Crystal record: HgAl4Sb4Se (R3m)

This crystal was derived from HgGa4Sb4Se (R3m; itself a constructed crystal) by replacing Ga by Al.

We optimised the atoms and lattice with plane-wave r2SCAN in VASP, keeping the symmetry. We then ran the hybrid HSE06 (VASP) on the result. For comparison we relaxed it with PBEsol (VASP).

Computing times, on virtual CPUs of a shared AMD EPYC server
Method | k-points | One run
r2SCAN (VASP) | 6×6×6 | 3.7 min on 2 CPUs
PBEsol (VASP) | 6×6×6 | 2.9 min on 1 CPU
rMS-RPBEl (VASP) | 6×6×6 | 8.8 min on 1 CPU
revM06 (VASP) | 3×3×3 | 8.3 min on 4 CPUs
HSE06 (VASP) | 3×3×3 | 5 min on 4 CPUs
One run is the wall time to compute the 10-atom cell from scratch, at fixed geometry with those k-points, plus any analysis of its bands, orbitals and charges, which differs between methods.

Spin-orbit coupling is left out of the properties listed below, though the crystal holds Hg and Sb.

The crystal is trigonal (R3m). Its primitive cell in JSON:
{"lattice_angstrom": [[2.188, 3.7897, 0.0], [-2.188, 3.7897, 0.0], [0.0, -2.5264, 17.7923]], "species": ["Al", "Al", "Al", "Al", "Se", "Sb", "Sb", "Sb", "Sb", "Hg"], "fractional": [[0.8007, 0.8007, 0.4022], [0.6008, 0.6008, 0.8025], [0.4005, 0.4005, 0.2015], [0.2009, 0.2009, 0.6027], [0.6457, 0.6457, 0.9371], [0.8509, 0.8509, 0.5526], [0.4507, 0.4507, 0.3522], [0.251, 0.251, 0.7531], [0.0511, 0.0511, 0.1533], [0.0, 0.0, 0.0]]}

Method | Band gap (eV) | Formation energy (eV/atom) | Volume per atom (Å³) | Harmonic-mean electron mass (m_e)
r2SCAN | 0.82 | −0.291 | 29.51 | 0.112
HSE06 | 1.21 | n/a | n/a | n/a
PBEsol | 0.44 | −0.160 | 29.21 | 0.071

In r2SCAN the gap is direct; the valence edge is mainly Sb p. revM06 typically makes a semiconductor's gap 1.3 eV too wide. The hybrid revM06 in the program VASP disagrees on the band gap, giving 2.50 eV.

At 0 K, the machine-learned potential PET-MAD-S 1.6+D3(BJ) finds no imaginary vibration in a supercell of 40 atoms.